Relaxed structures: amorphous SiO2/HfO2 with an oxide layer of 75% P and 25% Tl

Each slab has the added oxide between SiO2 below and HfO2 above. Learned potentials melted, quenched and relaxed it. DFT then relaxed only its middle, for up to 12 steps.

A slab (Hf24O112P6Si24Tl2), relaxed in r2SCAN:
168
Lattice="10.5 0 0 0 10.5 0 0 0 30" pbc="T T F"
O 6.931 1.698 5.115
O 6.355 4.455 5.345
O 7.755 9.486 5.339
O 8.863 3.273 5.464
O 6.727 7.056 5.614
O 9.401 7.14 5.702
Si 7.271 3.165 5.759
Si 6.895 0.259 5.917
O 5.298 10.439 5.919
O 0.881 2.665 5.952
O 4.234 6.1 6.029
Si 8.002 7.991 6.001
Si 5.842 5.8 6.16
O 1.516 6.285 6.168
O 3.029 1.208 6.537
Si 10.006 3.238 6.601
O 3.01 3.944 6.559
Si 10.464 6.344 6.708
Si 2.876 5.554 6.753
Si 2.219 2.569 6.871
O 10.113 4.796 7.047
Si 4.367 0.51 7.122
O 7.133 3.147 7.372
O 7.339 0.576 7.475
O 8.03 8.326 7.585
O 6.109 5.636 7.747
O 9.803 2.257 7.92
O 5.075 1.674 8.025
O 10.271 7.116 8.132
O 4.183 9.731 8.084
Si 6.678 1.872 8.242
O 2.779 5.827 8.352
O 1.797 2.549 8.451
Si 8.895 7.682 8.79
O 5.862 8.011 8.933
Si 0.433 1.921 9.038
Si 6.258 6.462 9.114
O 0.41 0.308 9.226
Si 4.629 8.922 9.385
O 7.866 6.556 9.477
O 6.966 2.231 9.763
Si 3.422 6.276 9.803
O 3.457 7.912 9.872
O 9.305 8.769 9.879
O 5.014 5.838 10.021
Si 10.413 9.807 10.384
O 0.297 2.606 10.458
O 5.184 9.919 10.539
O 2.462 5.744 11.013
O 1.205 9.046 10.999
Si 7.144 2.401 11.36
O 9.68 0.092 11.598
O 8.584 3.056 11.623
Si 10.172 3.102 11.843
O 7.029 0.868 11.887
Si 6.054 10.118 11.88
O 0.202 4.62 12.068
O 6.096 3.252 12.228
Si 1.456 5.612 12.289
O 6.964 8.805 12.253
Si 1.476 8.625 12.533
O 2.67 2.78 12.715
O 0.904 7.105 12.721
O 0.028 2.04 13.045
O 3.021 8.539 12.967
Si 10.198 0.463 13.082
O 5.001 10.264 13.112
O 0.809 9.816 13.439
O 2.195 5.089 13.659
O 7.803 6.761 13.688
Si 6.888 8.083 13.698
Si 4.246 9.056 13.847
P 2.753 3.593 13.932
O 5.316 7.852 14.043
O 8.157 4.304 14.058
O 9.038 0.308 14.228
Hf 6.118 3.675 14.167
O 4.168 3.88 14.48
P 7.902 5.609 14.823
O 7.404 9.085 14.899
O 1.948 3.054 15.173
O 6.427 5.418 15.268
O 3.742 9.587 15.273
O 6.377 2.205 15.426
P 8.672 9.851 15.411
O 9.777 8.981 15.842
O 8.884 6.016 15.855
Tl 0.672 6.712 15.907
O 8.124 0.262 16.531
P 3.699 10.094 16.731
O 2.492 0.514 16.79
O 4.968 0.386 17.075
Hf 6.687 1.473 17.126
Hf 1.938 2.476 17.082
O 3.143 4.087 17.439
O 3.595 8.864 17.607
O 0.281 3.156 17.692
O 7.468 3.264 17.876
Tl 0.095 8.909 18.669
P 3.361 4.739 18.805
O 2.933 6.251 19.004
O 1.754 1.611 19.231
O 4.793 4.574 19.226
O 6.29 1.911 19.385
P 7.413 3.035 19.4
O 8.295 10.059 19.355
Hf 3.958 8.22 19.544
O 5.694 7.083 19.607
O 8.849 7.312 19.591
O 8.811 2.381 19.747
Hf 0.341 3.018 19.7
O 2.279 4.094 19.73
O 5.408 9.626 19.848
Hf 7.227 8.46 20.084
O 7.204 4.275 20.282
O 2.688 9.43 20.328
O 0.1 4.769 20.615
Hf 1.93 0.575 21.023
Hf 5.48 5.603 21.026
O 0.145 10.051 20.957
Hf 8.916 0.486 21.066
Hf 5.687 0.687 21.142
Hf 9.267 6.156 21.094
Hf 2.179 5.698 21.198
O 3.759 7.147 21.408
O 3.855 1.43 21.506
O 0.33 2.014 21.511
O 3.819 4.694 21.638
O 7.286 6.869 21.597
O 0.452 7.055 21.607
O 7.324 9.71 21.644
O 7.277 1.811 21.668
O 2.07 0.642 23.23
O 5.572 0.642 23.229
O 9.068 0.636 23.227
O 2.064 5.89 23.227
O 5.57 5.893 23.225
O 9.073 5.886 23.225
O 2.07 3.167 23.418
O 5.569 3.168 23.416
O 9.069 3.162 23.422
O 2.07 8.417 23.419
O 5.569 8.419 23.416
O 9.071 8.413 23.418
Hf 0.32 2.048 23.71
Hf 7.318 2.049 23.712
Hf 3.819 2.051 23.711
Hf 0.319 7.297 23.712
Hf 3.818 7.303 23.708
Hf 7.319 7.3 23.706
Hf 2.069 4.635 24.809
Hf 5.57 4.635 24.807
Hf 9.07 4.634 24.81
Hf 2.07 9.884 24.811
Hf 5.571 9.885 24.81
Hf 9.07 9.882 24.81
O 0.318 0.674 25.182
O 3.82 0.676 25.181
O 7.32 0.676 25.186
O 0.321 3.483 25.236
O 3.82 3.486 25.236
O 7.317 3.486 25.236
O 0.317 5.924 25.186
O 3.818 5.926 25.177
O 7.319 5.927 25.178
O 0.32 8.733 25.238
O 3.821 8.734 25.238
O 7.319 8.734 25.233

A slab (Hf24O112P6Si24Tl2), relaxed in r2SCAN:
168
Lattice="10.5 0 0 0 10.5 0 0 0 30" pbc="T T F"
O 0.493 5.216 5.197
O 2.573 7.153 5.385
O 10.473 7.84 5.64
O 10.097 2.412 5.8
Si 1.056 6.641 5.822
O 5.292 7.533 5.904
O 3.752 9.564 5.937
O 7.954 8.522 6.05
Si 0.107 3.94 6.189
Si 3.743 7.962 6.237
O 7.368 5.939 6.264
O 5.491 1.182 6.403
Si 6.806 7.455 6.52
O 10.063 10.273 6.527
Si 9.496 8.738 6.592
O 2.925 1.389 6.676
Si 4.159 0.345 6.829
O 8.011 1.134 6.937
Si 9.605 1.288 6.909
O 1.523 3.655 6.893
O 6.892 3.44 7.057
O 9.396 4.462 7.127
Si 6.64 1.864 7.334
Si 7.82 4.749 7.29
O 1.114 6.364 7.414
Si 2.595 2.684 7.566
O 3.295 7.754 7.801
O 3.906 3.559 7.886
O 6.683 7.696 8.132
O 9.544 8.254 8.153
O 10.08 1.79 8.403
O 5.128 5.672 8.354
O 4.412 10.347 8.365
Si 2.109 6.927 8.546
O 7.615 5.301 8.808
O 6.284 1.548 8.9
O 2.072 2.208 9.002
Si 4.027 4.717 9.006
Si 6.416 6.373 9.016
O 2.711 5.626 9.334
O 1.35 8.074 9.375
Si 5.229 0.509 9.591
Si 0.593 1.92 9.631
Si 10.249 7.905 9.604
O 4.76 4.074 10.293
O 5.796 9.697 10.329
O 0.371 0.593 10.527
O 10.248 6.482 10.466
O 6.144 7.001 10.509
O 4.35 1.418 10.595
O 0.285 3.133 10.644
O 9.653 8.886 10.713
Si 4.262 2.89 11.273
Si 5.718 8.387 11.268
Si 9.894 10.253 11.511
O 2.761 3.334 11.563
O 8.347 0.221 11.791
Si 1.217 3.364 11.962
Si 0.445 6.399 11.962
O 4.256 8.204 11.956
O 1.707 7.44 12.064
O 0.864 4.888 12.388
O 6.868 8.725 12.402
O 5.118 2.896 12.63
O 2.497 10.041 12.636
Si 2.827 8.448 12.709
O 6.206 0.585 12.785
P 7.407 10.115 12.921
O 1.114 2.079 12.958
O 0.045 10.205 12.978
O 9.839 6.879 13.092
Si 1.4 0.514 13.428
Si 5.47 1.726 13.695
O 2.934 8.03 14.294
O 7.995 10.024 14.253
O 4.215 1.044 14.364
Tl 5.309 5.697 14.472
P 9.93 6.423 14.607
O 6.496 2.38 14.767
O 9.408 5.097 14.882
O 0.985 6.575 14.854
O 1.659 0.557 15.001
O 9.298 7.609 15.44
P 2.255 7.286 15.527
O 6.765 7.332 15.527
O 3.134 6.22 16.049
Hf 3.274 1.041 16.144
Tl 9.459 0.65 16.217
P 6.209 2.882 16.264
O 6.291 4.372 16.306
P 7.958 7.513 16.372
O 1.731 8.318 16.491
O 4.818 2.321 16.631
O 7.269 2.159 17.096
O 7.985 8.854 17.145
O 2.203 2.291 17.378
O 8.286 6.404 17.386
O 3.469 10.144 17.422
O 3.457 4.243 18.542
Hf 2.145 9.048 18.463
P 2.507 3.006 18.659
O 0.796 10.469 18.733
O 8.659 3.808 18.843
O 3.42 7.272 18.766
O 5.954 0.451 18.929
O 8.538 0.488 18.867
O 0.817 7.33 18.863
O 6.109 3.896 18.977
Hf 7.377 5.511 18.964
O 6.306 7.427 18.983
Hf 7.235 9.339 18.997
O 1.205 3.787 19.054
Hf 7.349 2.164 19.203
Hf 2.134 5.815 19.27
O 3.268 2.181 19.747
O 3.437 9.34 20.129
O 8.713 8.896 20.226
Hf 10.086 0.343 20.283
O 8.764 5.847 20.32
Hf 4.737 7.455 20.297
Hf 4.628 0.386 20.396
Hf 9.959 3.724 20.398
Hf 4.747 4.027 20.392
Hf 10.054 7.433 20.445
O 8.674 2.159 20.732
O 3.493 5.683 20.714
O 5.8 2.193 20.849
O 0.779 5.624 20.843
O 5.998 5.643 20.794
O 5.918 9.229 20.825
O 0.657 2.07 20.858
O 0.687 9.128 20.941
O 4.799 0.4 22.508
O 10.05 0.397 22.504
O 4.799 3.904 22.51
O 10.051 3.899 22.5
O 4.799 7.4 22.511
O 10.048 7.398 22.501
O 2.079 0.397 22.708
O 7.329 0.396 22.694
O 2.081 3.896 22.704
O 7.33 3.897 22.696
O 2.08 7.398 22.706
O 7.326 7.394 22.702
Hf 0.967 2.146 22.989
Hf 6.214 2.146 22.986
Hf 0.967 5.647 22.986
Hf 6.212 5.644 22.993
Hf 0.966 9.146 22.989
Hf 6.214 9.147 22.988
Hf 3.553 0.397 24.096
Hf 8.8 0.394 24.086
Hf 3.552 3.896 24.097
Hf 8.802 3.894 24.085
Hf 3.552 7.397 24.098
Hf 8.803 7.393 24.087
O 2.407 2.147 24.521
O 4.849 2.15 24.462
O 7.656 2.144 24.509
O 10.098 2.149 24.46
O 2.406 5.647 24.517
O 4.849 5.647 24.472
O 7.657 5.642 24.515
O 10.098 5.644 24.457
O 2.408 9.147 24.52
O 4.851 9.149 24.466
O 7.658 9.147 24.51
O 10.099 9.143 24.46

A slab (Hf24O112P6Si24Tl2), relaxed in r2SCAN:
168
Lattice="10.5 0 0 0 10.5 0 0 0 30" pbc="T T F"
O 1.396 0.926 5.28
O 4.021 1.155 5.322
O 2.792 8.955 5.327
O 6.609 2.054 5.476
O 0.823 3.657 5.586
Si 2.76 0.124 5.741
O 9.337 1.757 5.728
O 4.261 6.503 5.777
O 4.731 3.863 5.851
Si 0.438 2.083 5.971
Si 5.057 2.26 6.008
O 1.676 6.366 6.175
Si 2.963 7.455 6.158
O 9.622 5.495 6.387
Si 7.914 2.068 6.481
Si 0.707 5.04 6.524
Si 5.08 5.308 6.576
O 6.716 5.609 6.588
O 8.079 3.522 7.185
Si 8.201 5.135 7.157
O 2.84 0.066 7.36
O 0.707 1.94 7.553
O 5.08 1.998 7.621
O 3.342 8.028 7.635
O 7.493 1.018 7.671
O 5.368 9.921 7.935
O 1.086 4.467 8.037
O 4.499 5.243 8.105
Si 3.788 9.513 8.128
Si 6.01 0.874 8.35
O 8.447 5.785 8.614
Si 0.792 3.009 8.755
O 9.855 2.855 9.528
O 7.463 8.142 9.541
Si 4.993 5.13 9.616
O 10.144 7.397 9.647
O 6.208 4.05 9.689
Si 8.607 6.948 9.673
O 3.598 9.688 9.726
O 6.228 1.37 9.891
O 1.908 2.745 9.893
O 5.396 6.614 10.074
O 1.337 9.341 10.554
Si 6.466 2.78 10.674
O 3.889 4.699 10.716
Si 6.599 7.411 10.743
Si 0.227 8.28 10.884
Si 9.451 2.394 11.02
O 7.886 6.399 11.091
Si 2.919 9.921 11.218
O 7.966 2.971 11.31
O 9.359 0.835 11.384
Si 1.785 2.363 11.478
O 9.323 8.855 11.515
O 2.197 0.847 11.663
O 5.408 2.928 11.89
O 4.531 10.372 11.917
O 0.252 2.812 11.952
O 0.8 7.203 11.983
O 6.039 8.155 12.031
Si 4.149 3.91 12.109
Si 8.762 10.143 12.272
O 7.182 10.391 12.42
O 2.741 3.23 12.457
O 2.838 8.821 12.471
Si 5.74 9.657 12.625
Si 1.764 7.844 13.1
O 4.53 4.904 13.348
Tl 7.938 5.494 13.702
O 2.615 6.691 13.81
O 9.347 10.036 13.834
O 9.135 7.508 13.915
O 0.855 8.605 14.241
Si 3.947 6.026 14.323
O 5.632 9.332 14.281
O 5.289 1.693 14.448
P 9.81 8.673 14.536
Tl 9.925 2.433 14.719
O 5.239 6.937 14.699
P 5.793 8.257 15.379
O 3.37 0.439 15.532
O 0.899 0.811 15.626
P 4.434 1.605 15.614
O 3.416 2.936 15.7
O 3.353 5.416 15.737
O 7.213 8.019 15.808
O 0.568 4.617 15.943
O 9.625 8.822 16.042
P 2.02 0.225 16.397
P 3.71 4.202 16.563
O 4.937 8.582 16.579
O 1.938 9.244 16.716
O 9.106 6.018 16.799
O 5.069 1.584 16.995
O 5.16 4.26 16.967
P 10.45 5.351 17.065
Hf 8.514 7.922 17.579
O 2.302 1.018 17.714
O 2.902 4.129 17.871
O 0.792 6.404 17.867
O 6.754 6.811 18.174
O 10.297 4.3 18.323
O 3.566 6.867 18.367
O 7.158 9.273 18.414
O 10.378 1.731 18.513
Hf 5.503 2.934 18.528
Hf 1.833 8.21 18.539
O 7.247 4.122 18.553
Hf 5.247 8.184 18.632
O 10.379 9.001 18.579
O 3.551 9.348 18.685
O 6.977 1.648 18.872
Hf 1.683 2.64 18.863
Hf 8.734 2.807 19.102
O 3.93 2.061 19.449
O 8.907 6.678 19.556
Hf 7.05 5.689 19.812
Hf 10.449 0.058 19.948
Hf 3.389 0.252 20.043
Hf 0.082 5.663 20.013
Hf 3.541 5.682 19.963
Hf 7.238 10.493 20.021
O 5.199 4.283 20.182
O 1.752 6.783 20.214
O 1.626 1.37 20.346
O 1.776 4.184 20.311
O 5.279 6.843 20.257
O 8.833 1.353 20.442
O 1.726 9.408 20.385
O 5.337 9.708 20.383
O 8.915 4.217 20.514
O 8.802 9.374 20.554
O 0.033 0.107 22.105
O 3.542 0.107 22.107
O 7.032 0.108 22.108
O 0.037 5.358 22.105
O 3.541 5.356 22.106
O 7.035 5.358 22.106
O 0.037 2.827 22.294
O 3.539 2.826 22.296
O 7.041 2.828 22.298
O 0.033 8.078 22.308
O 3.536 8.078 22.305
O 7.031 8.076 22.307
Hf 1.788 3.941 22.583
Hf 5.289 3.944 22.583
Hf 8.788 3.942 22.584
Hf 1.784 9.189 22.589
Hf 5.284 9.194 22.594
Hf 8.781 9.19 22.591
Hf 0.035 1.355 23.688
Hf 3.537 1.355 23.69
Hf 7.037 1.356 23.692
Hf 0.033 6.601 23.694
Hf 3.535 6.602 23.694
Hf 7.031 6.602 23.695
O 1.785 0.055 24.061
O 5.285 0.059 24.071
O 8.782 0.056 24.064
O 1.786 2.497 24.108
O 5.287 2.502 24.109
O 8.789 2.5 24.114
O 1.784 5.302 24.061
O 5.286 5.304 24.065
O 8.785 5.304 24.063
O 1.784 7.745 24.117
O 5.282 7.749 24.123
O 8.781 7.746 24.119

A slab (Hf24O112P6Si24Tl2), relaxed in r2SCAN:
168
Lattice="10.5 0 0 0 10.5 0 0 0 30" pbc="T T F"
O 1.267 0.123 5.265
O 2.345 2.781 5.437
O 0.49 7.967 5.37
O 6.557 0.323 5.46
O 9.202 10.196 5.506
O 3.813 0.568 5.577
O 9.549 5.747 5.758
Si 0.176 9.542 5.838
Si 2.338 1.19 5.895
O 1.743 5.409 5.923
O 5.148 8.707 5.866
O 7.135 4.186 6.083
Si 5.132 10.328 6.123
O 4.388 4.452 6.15
Si 0.481 6.482 6.156
O 7.004 6.656 6.179
Si 2.765 4.144 6.293
Si 7.849 10.387 6.391
Si 8.097 5.47 6.459
Si 6.256 7.944 6.798
Si 5.749 4.013 6.974
O 7.51 8.94 7.061
O 1.971 1.234 7.478
O 5.652 2.505 7.528
O 0.181 9.492 7.452
O 5.297 0.058 7.748
O 7.8 0.941 7.652
O 0.517 6.892 7.73
O 2.685 3.723 7.863
O 8.501 5.274 8.034
O 5.387 7.601 8.128
Si 6.307 1.23 8.3
O 5.978 4.854 8.364
Si 0.326 8.301 8.52
Si 2.272 2.344 8.608
Si 7.334 5.16 9.154
O 1.828 8.513 9.233
O 0.939 2.45 9.546
O 3.406 1.744 9.571
Si 5.784 7.589 9.7
O 9.744 8.212 9.728
O 6.346 1.482 9.898
O 10.434 4.844 9.968
O 6.922 6.471 9.993
O 7.732 3.962 10.105
O 2.285 6.177 10.298
O 4.318 7.486 10.349
Si 2.735 7.731 10.342
O 6.443 8.858 10.459
Si 0.288 3.387 10.667
Si 3.518 0.986 10.99
Si 0.998 5.563 10.991
O 4.319 10.09 10.978
O 2.006 0.514 11.439
Si 9.89 8.054 11.352
Si 6.101 1.694 11.526
O 9.533 2.815 11.506
Si 8.174 3.713 11.63
O 1.338 4.127 11.735
Si 5.656 9.507 11.725
O 4.511 1.973 11.824
O 0.3 6.783 11.763
O 2.398 8.493 11.754
O 0.109 9.425 11.896
O 8.467 7.702 12.062
O 6.51 0.287 12.22
O 6.973 2.846 12.23
O 8.471 5.182 12.257
P 1.618 9.732 12.333
O 5.309 8.57 12.988
P 8.271 6.486 13.108
O 6.745 6.511 13.376
O 1.851 9.986 13.735
O 9.198 6.649 14.225
Si 5.652 7.493 14.159
O 4.414 6.557 14.609
O 8.192 4.047 14.686
Tl 0.513 4.308 14.934
Tl 8.832 9.863 14.974
O 2.065 6.17 15.378
O 6.312 8.171 15.46
P 3.432 6.42 15.894
P 7.804 4.492 16.034
O 0.613 9.549 16.038
O 7.143 5.891 16.107
O 6.66 1.08 16.343
O 6.542 3.649 16.547
O 3.961 5.209 16.744
O 3.63 7.72 16.687
Si 6.97 7.388 16.763
O 9.861 1.04 17.009
P 0.6 0.085 17.082
O 8.902 4.401 17.085
O 8.371 8.102 17.052
P 6.395 2.225 17.205
O 1.853 0.901 17.401
O 4.978 2.393 17.841
O 5.933 7.28 18.029
O 7.389 2.328 18.458
O 0.095 9.838 18.5
O 5.124 9.994 18.583
Hf 3.773 4.544 18.688
O 0.061 6.395 18.682
Hf 4.059 8.175 18.661
Hf 3.614 0.966 18.789
O 2.635 2.921 18.763
O 2.696 9.631 18.819
O 8.049 6.331 18.912
O 2.995 6.371 18.91
Hf 9.224 1.073 19.015
O 10.141 2.916 18.971
Hf 9.16 8.081 18.963
O 8.013 9.897 18.982
Hf 9.376 4.792 19.096
O 5.494 4.618 19.73
Hf 6.564 6.464 20.192
Hf 6.422 9.921 20.186
O 5.276 1.268 20.313
Hf 6.509 2.819 20.332
Hf 1.237 2.87 20.281
Hf 1.427 6.419 20.258
O 5.341 8.075 20.344
Hf 1.331 9.754 20.305
O 0.14 0.992 20.46
O 0.114 8.152 20.459
O 2.649 1.075 20.613
O 7.926 4.472 20.649
O 0.259 4.699 20.59
O 7.878 1.263 20.715
O 2.749 4.576 20.668
O 7.876 8.077 20.682
O 2.654 8.098 20.764
O 6.763 6.357 22.346
O 1.519 2.858 22.356
O 6.765 2.863 22.361
O 1.511 6.362 22.36
O 1.512 9.852 22.362
O 6.766 9.853 22.355
O 9.292 2.86 22.549
O 4.037 6.357 22.548
O 4.04 9.855 22.549
O 4.043 2.856 22.555
O 9.29 6.36 22.559
O 9.291 9.861 22.562
Hf 2.928 1.106 22.841
Hf 8.179 1.11 22.845
Hf 2.927 4.607 22.839
Hf 8.176 4.61 22.84
Hf 2.922 8.107 22.843
Hf 8.178 8.109 22.84
Hf 0.263 2.859 23.938
Hf 5.511 2.857 23.944
Hf 0.261 6.359 23.947
Hf 5.513 6.356 23.931
Hf 0.263 9.858 23.949
Hf 5.512 9.854 23.937
O 1.556 1.109 24.311
O 6.805 1.106 24.312
O 1.556 4.61 24.311
O 6.806 4.614 24.312
O 1.555 8.109 24.321
O 6.804 8.103 24.308
O 4.365 1.105 24.368
O 9.616 1.115 24.373
O 4.365 4.608 24.365
O 9.614 4.607 24.369
O 4.364 8.107 24.364
O 9.613 8.11 24.374

A slab (Hf24O112P6Si24Tl2), relaxed in r2SCAN:
168
Lattice="10.5 0 0 0 10.5 0 0 0 30" pbc="T T F"
O 7.506 3.908 5.111
O 5.923 6.235 5.301
O 10.264 2.8 5.388
Si 8.931 3.667 5.897
O 4.933 3.802 5.944
Si 6.281 4.722 5.872
O 3.517 6.931 5.93
O 5.306 8.948 5.943
O 1.143 0.468 6.019
O 2.437 2.69 6.025
O 4.754 1.205 6.236
O 9.44 5.187 6.207
Si 5.055 7.336 6.166
Si 0.943 2.064 6.304
O 1.452 8.335 6.425
Si 3.985 2.627 6.573
O 1.377 5.684 6.75
Si 2.263 7.018 6.933
Si 4.836 10.209 6.901
Si 1.723 9.815 7.003
O 8.547 2.899 7.28
O 3.308 9.922 7.329
O 6.855 5.044 7.361
Si 10.419 5.594 7.428
O 5.298 7.05 7.754
O 0.447 2.175 7.873
O 3.798 2.827 8.178
O 10.167 6.987 8.205
O 5.816 10.239 8.207
Si 6.586 6.3 8.346
O 7.691 7.498 8.411
O 1.031 9.946 8.425
Si 9.658 3 8.459
O 2.628 7.058 8.513
O 10.247 4.505 8.611
Si 9.103 7.62 9.224
O 4.752 4.691 9.399
O 5.831 2.185 9.466
Si 5.955 0.571 9.646
Si 4.474 3.081 9.57
O 9.218 2.247 9.776
O 9.607 9.045 9.75
Si 0.669 9.534 9.895
Si 2.344 7.007 10.102
O 6.408 6.157 10.209
O 7.399 0.507 10.421
O 1.629 8.393 10.501
O 1.392 5.79 10.553
O 8.889 6.754 10.572
O 4.822 0.042 10.681
Si 4.816 5.571 10.748
O 0.796 0.357 10.782
O 3.565 2.809 10.82
O 3.831 6.838 10.768
Si 8.394 1.642 11.017
Si 7.574 6.575 11.454
O 7.796 3.004 11.717
O 9.974 4.277 11.674
Si 0.962 5.007 11.937
O 4.791 4.66 12.034
O 6.933 7.882 12.113
O 9.306 0.981 12.2
Si 4.631 0.315 12.294
Si 0.334 0.516 12.314
O 2.094 3.968 12.284
O 7.817 5.34 12.432
Si 3.698 3.361 12.483
P 8.691 4.014 12.579
O 4.578 1.842 12.752
O 3.255 10.037 12.758
O 5.956 10.057 12.949
O 0.678 6.18 13.024
O 0.759 9.614 13.116
O 1.485 1.29 13.223
P 6.444 8.647 13.483
P 2.055 10.351 13.743
O 8.987 3.567 13.921
O 3.65 3.644 14.105
O 5.324 7.889 14.07
O 7.706 8.857 14.289
P 0.738 6.233 14.643
O 6.429 4.391 14.677
O 2.157 6.784 14.981
O 0.898 4.779 15.111
O 10.024 6.995 15.062
O 2.338 10.142 15.146
Tl 6.468 1.962 15.304
Hf 2.996 4.837 15.472
P 6.251 5.138 15.95
O 4.801 5.7 16.085
O 7.258 6.285 16.189
Hf 8.279 8.018 16.193
Tl 4.251 8.486 16.338
O 4.186 1.149 16.804
O 2.802 3.929 17.142
O 6.496 4.122 17.141
O 6.932 8.968 17.176
O 9.729 8.446 17.416
O 9.393 2.484 18.154
P 3.953 1.021 18.257
O 2.542 0.445 18.731
O 4.858 10.376 18.863
O 1.337 5.269 19.042
O 4.251 2.314 19.06
Hf 3.087 4.022 19.052
Hf 6.715 4.034 19.106
O 8.525 4.916 19.149
O 4.891 5.012 19.148
O 8.575 10.493 19.086
O 1.537 8.204 19.245
Hf 9.965 8.83 19.326
Hf 6.693 9.359 19.335
Si 8.727 1.588 19.361
Hf 10.375 3.788 19.37
O 5.133 7.909 19.531
O 7.231 2.216 19.61
O 8.071 7.829 19.611
Hf 3.328 9.044 19.69
O 1.65 2.815 19.817
O 9.838 2.075 20.503
Hf 1.398 1.028 20.744
Hf 8.557 6.228 20.721
Hf 4.793 6.304 20.725
Hf 1.459 6.514 20.663
O 10.184 7.432 20.818
O 0.104 10.108 20.794
O 3.137 5.026 21.019
O 6.669 5.265 20.977
O 10.211 4.926 21.105
O 3.177 7.536 21.053
O 6.64 9.799 21.156
O 2.975 10.278 21.16
O 1.418 0.914 22.793
O 4.919 0.918 22.793
O 8.419 0.913 22.794
O 1.417 6.162 22.777
O 4.915 6.166 22.776
O 8.421 6.162 22.78
O 1.418 3.632 22.977
O 4.92 3.637 22.98
O 8.422 3.632 22.975
O 1.417 8.887 22.984
O 4.92 8.891 22.987
O 8.418 8.887 22.984
Hf 3.168 4.748 23.258
Hf 6.672 4.749 23.256
Hf 10.17 4.749 23.258
Hf 3.168 10.001 23.275
Hf 6.67 10.002 23.277
Hf 10.168 10.001 23.275
Hf 1.419 2.164 24.375
Hf 4.92 2.166 24.374
Hf 8.421 2.167 24.374
Hf 1.417 7.408 24.366
Hf 4.918 7.409 24.366
Hf 8.418 7.41 24.367
O 3.167 6.111 24.734
O 6.667 6.114 24.73
O 10.171 6.113 24.735
O 3.17 0.867 24.75
O 6.67 0.869 24.752
O 10.172 0.867 24.751
O 3.168 3.31 24.791
O 6.672 3.311 24.789
O 10.169 3.311 24.793
O 3.166 8.553 24.795
O 6.669 8.555 24.799
O 10.166 8.554 24.797
